Relaxed structures from a DFT study of RuCp2 adsorbed on hydroxylated anatase TiO2(001), with 4.7 terminal OH per nm²

They can include metastable forms and reference structures, such as a clean host or a free molecule. Learned potentials proposed many of the starting structures, and made any amorphous part.

A slab (C10H22O78RuTi36), relaxed in r2SCAN+rVV10 with the first 63 atoms held:
147
Lattice="11.3252 0 0 0 11.3252 0 0 0 33" pbc="T T F"
H 8.209 0.358 5
H 1.219 0.565 5.51
H 5.074 3.08 5.616
O 7.602 0.597 5.709
H 11.316 2.146 5.725
O 0.296 0.587 5.818
O 3.492 0.589 5.821
H 3.692 1.567 5.768
H 7.426 2.144 5.76
O 11.254 3.138 5.788
O 4.137 3.077 5.883
O 7.269 3.125 5.881
O 0.017 5.879 6.621
O 3.733 5.895 6.627
O 7.56 5.909 6.598
O 11.28 9.149 6.622
O 3.805 9.166 6.598
O 7.571 9.197 6.658
Ti 11.31 4.165 7.205
Ti 3.755 10.856 7.22
Ti 7.536 10.867 7.233
Ti 3.772 4.221 7.28
Ti 7.527 4.213 7.252
Ti 11.322 10.812 7.269
Ti -0.001 7.499 7.414
Ti 3.772 7.538 7.405
Ti 7.549 7.511 7.417
O 9.453 11.131 7.65
O 5.666 11.151 7.643
O 1.909 3.917 7.657
O 9.411 4.004 7.693
O 5.644 4.198 7.778
O 5.663 7.532 7.775
O 9.434 7.519 7.785
O 1.884 7.566 7.78
O 1.871 10.9 7.752
O 3.765 3.738 9.233
O 7.541 3.722 9.218
O 11.323 3.737 9.187
O 7.551 11.246 9.197
O 11.315 11.25 9.237
O 3.781 11.277 9.204
O 3.774 7.502 9.328
O 7.546 7.479 9.333
O 11.324 7.494 9.337
Ti 1.874 3.714 9.639
Ti 9.431 3.734 9.633
Ti 5.655 11.305 9.639
Ti 9.438 11.298 9.65
Ti 5.659 3.75 9.663
Ti 1.887 7.501 9.727
Ti 5.658 7.518 9.728
Ti 9.437 7.51 9.728
Ti 1.89 11.271 9.658
O 1.877 1.839 10.058
O 5.665 1.846 10.059
O 9.434 1.844 10.06
O 1.883 5.615 10.093
O 5.657 5.631 10.125
O 9.435 5.617 10.103
O 1.894 9.389 10.119
O 5.66 9.404 10.093
O 9.427 9.398 10.096
O 5.647 11.286 11.603
O 9.441 11.296 11.637
O 1.873 3.723 11.673
O 5.668 3.724 11.693
O 9.425 3.726 11.679
O 1.885 7.511 11.671
O 5.659 7.517 11.7
O 9.429 7.508 11.688
O 1.881 11.292 11.654
Ti 1.884 9.412 12.04
Ti 5.656 9.409 12.03
Ti 9.431 9.415 12.03
Ti 5.652 1.829 12.077
Ti 1.882 1.857 12.107
Ti 9.433 1.866 12.096
Ti 1.878 5.61 12.096
Ti 5.668 5.588 12.127
Ti 9.431 5.601 12.127
O 3.769 9.415 12.437
O 7.544 9.413 12.423
O 11.321 9.387 12.429
O 3.766 1.849 12.527
O 7.549 1.818 12.507
O 11.312 1.828 12.547
O 3.776 5.618 12.533
O 11.32 5.598 12.543
O 7.54 5.621 12.58
O 5.665 1.406 13.969
O 1.892 6.033 13.992
O 1.879 9.412 13.995
O 9.433 9.42 13.976
O 5.659 9.466 13.981
O 1.888 1.658 14.073
O 9.407 1.684 14.087
O 5.631 5.779 14.122
O 9.452 5.864 14.072
Ti 7.543 9.398 14.346
Ti 11.318 9.398 14.347
Ti 3.772 9.424 14.357
Ti 3.787 1.401 14.501
Ti 7.535 1.377 14.468
Ti 11.32 1.424 14.52
Ti 0.008 6.086 14.515
Ti 3.77 6.094 14.483
Ti 7.557 6.052 14.565
O 3.808 7.771 15.123
O 7.529 7.77 15.132
O 7.593 11.044 15.145
O 11.308 11.078 15.118
O 11.303 7.787 15.155
O 3.727 11.047 15.171
O 4.057 2.491 15.878
O 7.174 2.512 15.871
H 3.835 3.467 15.947
O 0.245 5.01 15.905
O 3.394 4.965 15.901
O 11.319 2.47 16.006
H 0.101 4.023 16.003
H 7.529 4.057 16.037
O 7.62 5.048 16.005
H 6.239 2.498 16.146
H 2.446 4.969 16.127
H 11.287 2.089 16.926
H 9.321 0.508 16.961
H 1.858 0.394 17.052
H 9.355 3.072 17.841
C 9.371 0.833 17.989
H 1.947 2.939 17.956
C 1.768 0.709 18.081
C 9.395 2.186 18.456
C 1.813 2.056 18.562
Ru 11.216 1.156 19.128
H 9.367 10.219 19.104
C 9.385 11.298 19.126
H 1.574 10.093 19.175
C 1.633 11.17 19.207
C 9.427 2.158 19.881
C 1.705 2.022 19.983
C 9.419 0.791 20.296
C 1.594 0.656 20.382
H 9.445 3.019 20.531
H 1.712 2.878 20.64
H 9.441 0.439 21.315
H 1.493 0.298 21.395

A slab (C10H22O78RuTi36), relaxed in r2SCAN+rVV10 with the first 63 atoms held:
147
Lattice="11.3252 0 0 0 11.3252 0 0 0 33" pbc="T T F"
H 8.209 0.358 5
H 1.219 0.565 5.51
H 5.074 3.08 5.616
O 7.602 0.597 5.709
H 11.316 2.146 5.725
O 0.296 0.587 5.818
O 3.492 0.589 5.821
H 3.692 1.567 5.768
H 7.426 2.144 5.76
O 11.254 3.138 5.788
O 4.137 3.077 5.883
O 7.269 3.125 5.881
O 0.017 5.879 6.621
O 3.733 5.895 6.627
O 7.56 5.909 6.598
O 11.28 9.149 6.622
O 3.805 9.166 6.598
O 7.571 9.197 6.658
Ti 11.31 4.165 7.205
Ti 3.755 10.856 7.22
Ti 7.536 10.867 7.233
Ti 3.772 4.221 7.28
Ti 7.527 4.213 7.252
Ti 11.322 10.812 7.269
Ti -0.001 7.499 7.414
Ti 3.772 7.538 7.405
Ti 7.549 7.511 7.417
O 9.453 11.131 7.65
O 5.666 11.151 7.643
O 1.909 3.917 7.657
O 9.411 4.004 7.693
O 5.644 4.198 7.778
O 5.663 7.532 7.775
O 9.434 7.519 7.785
O 1.884 7.566 7.78
O 1.871 10.9 7.752
O 3.765 3.738 9.233
O 7.541 3.722 9.218
O 11.323 3.737 9.187
O 7.551 11.246 9.197
O 11.315 11.25 9.237
O 3.781 11.277 9.204
O 3.774 7.502 9.328
O 7.546 7.479 9.333
O 11.324 7.494 9.337
Ti 1.874 3.714 9.639
Ti 9.431 3.734 9.633
Ti 5.655 11.305 9.639
Ti 9.438 11.298 9.65
Ti 5.659 3.75 9.663
Ti 1.887 7.501 9.727
Ti 5.658 7.518 9.728
Ti 9.437 7.51 9.728
Ti 1.89 11.271 9.658
O 1.877 1.839 10.058
O 5.665 1.846 10.059
O 9.434 1.844 10.06
O 1.883 5.615 10.093
O 5.657 5.631 10.125
O 9.435 5.617 10.103
O 1.894 9.389 10.119
O 5.66 9.404 10.093
O 9.427 9.398 10.096
O 1.881 11.282 11.639
O 5.661 11.297 11.626
O 9.431 11.29 11.632
O 1.873 3.719 11.671
O 5.66 3.731 11.694
O 9.438 3.726 11.681
O 1.889 7.498 11.697
O 5.658 7.532 11.675
O 9.434 7.507 11.688
Ti 1.886 9.401 12.04
Ti 5.657 9.424 12.028
Ti 9.435 9.411 12.028
Ti 1.881 1.837 12.096
Ti 5.651 1.857 12.098
Ti 9.435 1.857 12.096
Ti 1.883 5.582 12.116
Ti 5.663 5.617 12.107
Ti 9.437 5.595 12.127
O 3.773 9.421 12.435
O 7.546 9.396 12.428
O 11.321 9.388 12.428
O 3.768 1.839 12.531
O 7.546 1.827 12.529
O 11.312 1.829 12.523
O 3.77 5.619 12.533
O 0.005 5.612 12.575
O 7.547 5.605 12.552
O 1.868 1.54 14.022
O 5.663 1.606 14.045
O 5.65 6.031 14.011
O 1.88 9.446 13.99
O 5.663 9.445 13.986
O 9.435 9.432 13.98
O 9.43 1.615 14.056
O 1.917 5.799 14.101
O 9.423 5.86 14.075
Ti 7.547 9.404 14.343
Ti 11.322 9.384 14.346
Ti 3.773 9.437 14.356
Ti 3.762 1.415 14.518
Ti 7.535 1.401 14.494
Ti 11.321 1.376 14.499
Ti 3.772 6.111 14.489
Ti 7.539 6.093 14.518
Ti 11.32 6.042 14.552
O 0.008 7.763 15.135
O 3.744 7.787 15.128
O 7.572 11.073 15.137
O 7.566 7.796 15.151
O 11.3 11.046 15.151
O 3.766 11.05 15.18
O 3.702 2.487 15.903
O 4.1 5.015 15.942
O 7.329 5.038 15.926
O 0.05 2.442 15.972
O 7.517 2.484 15.984
H 3.789 3.481 15.969
H 0.024 4.016 16.033
H 7.426 4.046 16.001
O 11.309 5.011 15.973
H 5.032 5.038 16.22
H 7.794 2.124 16.838
H 0.109 2.067 16.884
H 9.483 0.567 17.012
H 1.94 0.401 17.169
H 9.579 3.186 17.799
C 9.482 0.941 18.026
H 2.05 2.97 17.974
C 1.846 0.751 18.186
C 9.536 2.319 18.443
C 1.904 2.114 18.616
C 9.426 0.13 19.199
Ru 11.29 1.264 19.198
H 9.375 10.378 19.219
H 1.611 10.18 19.348
C 1.685 11.256 19.341
C 9.514 2.343 19.869
C 1.78 2.135 20.036
C 9.449 0.995 20.334
C 1.646 0.786 20.486
H 9.541 3.228 20.485
H 1.79 3.015 20.659
H 9.425 0.682 21.366
H 1.532 0.467 21.51

A slab (C10H22O78RuTi36), relaxed in r2SCAN+rVV10 with the first 63 atoms held:
147
Lattice="11.3252 0 0 0 11.3252 0 0 0 33" pbc="T T F"
H 8.209 0.358 5
H 1.219 0.565 5.51
H 5.074 3.08 5.616
O 7.602 0.597 5.709
H 11.316 2.146 5.725
O 0.296 0.587 5.818
O 3.492 0.589 5.821
H 3.692 1.567 5.768
H 7.426 2.144 5.76
O 11.254 3.138 5.788
O 4.137 3.077 5.883
O 7.269 3.125 5.881
O 0.017 5.879 6.621
O 3.733 5.895 6.627
O 7.56 5.909 6.598
O 11.28 9.149 6.622
O 3.805 9.166 6.598
O 7.571 9.197 6.658
Ti 11.31 4.165 7.205
Ti 3.755 10.856 7.22
Ti 7.536 10.867 7.233
Ti 3.772 4.221 7.28
Ti 7.527 4.213 7.252
Ti 11.322 10.812 7.269
Ti -0.001 7.499 7.414
Ti 3.772 7.538 7.405
Ti 7.549 7.511 7.417
O 9.453 11.131 7.65
O 5.666 11.151 7.643
O 1.909 3.917 7.657
O 9.411 4.004 7.693
O 5.644 4.198 7.778
O 5.663 7.532 7.775
O 9.434 7.519 7.785
O 1.884 7.566 7.78
O 1.871 10.9 7.752
O 3.765 3.738 9.233
O 7.541 3.722 9.218
O 11.323 3.737 9.187
O 7.551 11.246 9.197
O 11.315 11.25 9.237
O 3.781 11.277 9.204
O 3.774 7.502 9.328
O 7.546 7.479 9.333
O 11.324 7.494 9.337
Ti 1.874 3.714 9.639
Ti 9.431 3.734 9.633
Ti 5.655 11.305 9.639
Ti 9.438 11.298 9.65
Ti 5.659 3.75 9.663
Ti 1.887 7.501 9.727
Ti 5.658 7.518 9.728
Ti 9.437 7.51 9.728
Ti 1.89 11.271 9.658
O 1.877 1.839 10.058
O 5.665 1.846 10.059
O 9.434 1.844 10.06
O 1.883 5.615 10.093
O 5.657 5.631 10.125
O 9.435 5.617 10.103
O 1.894 9.389 10.119
O 5.66 9.404 10.093
O 9.427 9.398 10.096
O 5.652 11.286 11.603
O 9.442 11.296 11.638
O 1.871 3.723 11.671
O 5.669 3.722 11.694
O 9.429 3.724 11.68
O 1.891 7.512 11.667
O 5.657 7.517 11.699
O 9.429 7.507 11.688
O 1.878 11.294 11.658
Ti 1.886 9.413 12.039
Ti 5.657 9.409 12.031
Ti 9.431 9.413 12.03
Ti 5.653 1.827 12.08
Ti 1.881 1.862 12.108
Ti 9.435 1.863 12.102
Ti 1.883 5.613 12.092
Ti 5.667 5.587 12.124
Ti 9.433 5.598 12.126
O 3.771 9.417 12.435
O 7.545 9.408 12.424
O 11.322 9.377 12.427
O 3.763 1.843 12.529
O 7.552 1.819 12.515
O 3.776 5.611 12.527
O 11.323 5.598 12.539
O 11.314 1.824 12.554
O 7.542 5.621 12.574
O 5.663 1.408 13.967
O 1.897 6.06 13.98
O 1.881 9.401 13.992
O 9.434 9.431 13.977
O 5.66 9.471 13.981
O 1.888 1.711 14.089
O 9.411 1.689 14.102
O 5.63 5.791 14.11
O 9.453 5.851 14.074
Ti 7.544 9.401 14.346
Ti 11.32 9.392 14.342
Ti 3.772 9.427 14.357
Ti 0.005 1.436 14.533
Ti 3.787 1.411 14.51
Ti 7.535 1.385 14.478
Ti 0.013 6.082 14.502
Ti 3.768 6.101 14.477
Ti 7.554 6.054 14.554
O 3.816 7.777 15.125
O 7.532 7.771 15.125
O 11.296 7.78 15.149
O 7.585 11.049 15.145
O 0.003 11.081 15.091
O 3.723 11.056 15.164
O 4.101 2.493 15.89
O 7.135 2.507 15.884
O 0.288 4.982 15.867
O 3.394 4.959 15.88
O 11.31 2.456 16.046
H 3.859 3.463 15.955
H 0.15 3.992 15.971
H 7.469 4.043 16.018
O 7.583 5.034 15.984
H 6.183 2.503 16.106
H 2.446 4.948 16.109
H 9.415 0.199 16.732
H 10.862 2.22 16.898
H 9.491 4.144 17.244
H 0.558 0.172 17.845
C 9.64 0.161 17.785
C 9.616 3.888 18.284
C 10.944 0.137 18.376
H 0.51 3.981 18.578
H 7.605 0.044 18.7
C 8.676 0.057 18.829
H 7.506 3.636 18.971
C 10.854 3.815 18.996
Ru 9.844 1.874 19.143
C 8.559 3.642 19.207
C 10.781 0.015 19.788
C 9.381 11.289 20.068
C 10.56 3.529 20.362
C 9.141 3.422 20.492
H 0.251 11.29 20.516
H 8.935 11.202 21.046
H 11.281 3.415 21.157
H 8.603 3.207 21.402

A slab (C10H22O78RuTi36), relaxed in r2SCAN+rVV10 with the first 63 atoms held:
147
Lattice="11.3252 0 0 0 11.3252 0 0 0 33" pbc="T T F"
H 8.209 0.358 5
H 1.219 0.565 5.51
H 5.074 3.08 5.616
O 7.602 0.597 5.709
H 11.316 2.146 5.725
O 0.296 0.587 5.818
O 3.492 0.589 5.821
H 3.692 1.567 5.768
H 7.426 2.144 5.76
O 11.254 3.138 5.788
O 4.137 3.077 5.883
O 7.269 3.125 5.881
O 0.017 5.879 6.621
O 3.733 5.895 6.627
O 7.56 5.909 6.598
O 11.28 9.149 6.622
O 3.805 9.166 6.598
O 7.571 9.197 6.658
Ti 11.31 4.165 7.205
Ti 3.755 10.856 7.22
Ti 7.536 10.867 7.233
Ti 3.772 4.221 7.28
Ti 7.527 4.213 7.252
Ti 11.322 10.812 7.269
Ti -0.001 7.499 7.414
Ti 3.772 7.538 7.405
Ti 7.549 7.511 7.417
O 9.453 11.131 7.65
O 5.666 11.151 7.643
O 1.909 3.917 7.657
O 9.411 4.004 7.693
O 5.644 4.198 7.778
O 5.663 7.532 7.775
O 9.434 7.519 7.785
O 1.884 7.566 7.78
O 1.871 10.9 7.752
O 3.765 3.738 9.233
O 7.541 3.722 9.218
O 11.323 3.737 9.187
O 7.551 11.246 9.197
O 11.315 11.25 9.237
O 3.781 11.277 9.204
O 3.774 7.502 9.328
O 7.546 7.479 9.333
O 11.324 7.494 9.337
Ti 1.874 3.714 9.639
Ti 9.431 3.734 9.633
Ti 5.655 11.305 9.639
Ti 9.438 11.298 9.65
Ti 5.659 3.75 9.663
Ti 1.887 7.501 9.727
Ti 5.658 7.518 9.728
Ti 9.437 7.51 9.728
Ti 1.89 11.271 9.658
O 1.877 1.839 10.058
O 5.665 1.846 10.059
O 9.434 1.844 10.06
O 1.883 5.615 10.093
O 5.657 5.631 10.125
O 9.435 5.617 10.103
O 1.894 9.389 10.119
O 5.66 9.404 10.093
O 9.427 9.398 10.096
O 5.646 11.286 11.603
O 9.44 11.296 11.637
O 1.872 3.723 11.673
O 5.667 3.724 11.693
O 9.425 3.726 11.679
O 1.884 7.512 11.67
O 5.658 7.517 11.7
O 9.429 7.508 11.688
O 1.881 11.293 11.654
Ti 1.883 9.412 12.04
Ti 5.656 9.409 12.031
Ti 9.431 9.415 12.03
Ti 5.652 1.828 12.076
Ti 1.881 1.857 12.107
Ti 9.432 1.865 12.096
Ti 1.878 5.61 12.096
Ti 5.668 5.588 12.127
Ti 9.431 5.601 12.127
O 3.769 9.415 12.437
O 7.544 9.413 12.424
O 11.32 9.389 12.43
O 7.548 1.819 12.507
O 11.312 1.827 12.547
O 3.766 1.85 12.527
O 3.776 5.618 12.533
O 11.32 5.597 12.543
O 7.54 5.621 12.581
O 5.665 1.401 13.968
O 1.891 6.038 13.991
O 1.879 9.413 13.995
O 9.433 9.422 13.976
O 5.659 9.468 13.982
O 1.888 1.659 14.074
O 9.406 1.681 14.086
O 5.631 5.78 14.122
O 9.452 5.866 14.073
Ti 7.543 9.4 14.347
Ti 11.318 9.402 14.348
Ti 3.771 9.425 14.358
Ti 3.787 1.402 14.501
Ti 7.534 1.376 14.468
Ti 11.319 1.424 14.52
Ti 0.009 6.09 14.514
Ti 3.769 6.096 14.482
Ti 7.557 6.053 14.565
O 3.809 7.773 15.123
O 7.529 7.771 15.132
O 7.594 11.044 15.148
O 11.309 11.08 15.123
O 11.302 7.79 15.155
O 3.725 11.048 15.173
O 4.061 2.495 15.874
O 7.171 2.513 15.868
H 3.835 3.469 15.945
O 0.249 5.016 15.905
O 3.39 4.966 15.899
O 11.312 2.479 15.998
H 0.1 4.028 15.997
H 7.527 4.057 16.035
O 7.62 5.048 16.005
H 6.234 2.502 16.139
H 2.441 4.971 16.121
H 11.281 2.111 16.924
H 9.319 0.527 17.016
H 1.863 0.456 17.083
H 9.344 3.119 17.809
H 1.93 3.028 17.912
C 9.376 0.885 18.032
C 1.776 0.8 18.102
C 1.811 2.161 18.543
C 9.393 2.254 18.454
Ru 11.227 1.261 19.148
C 9.403 0.065 19.198
H 9.394 10.311 19.213
H 1.609 10.216 19.254
C 1.657 11.294 19.254
C 9.434 2.275 19.879
C 1.712 2.169 19.966
C 9.44 0.923 20.339
C 1.617 0.813 20.405
H 9.451 3.158 20.498
H 1.714 3.043 20.597
H 1.526 0.484 21.428
H 9.472 0.604 21.369
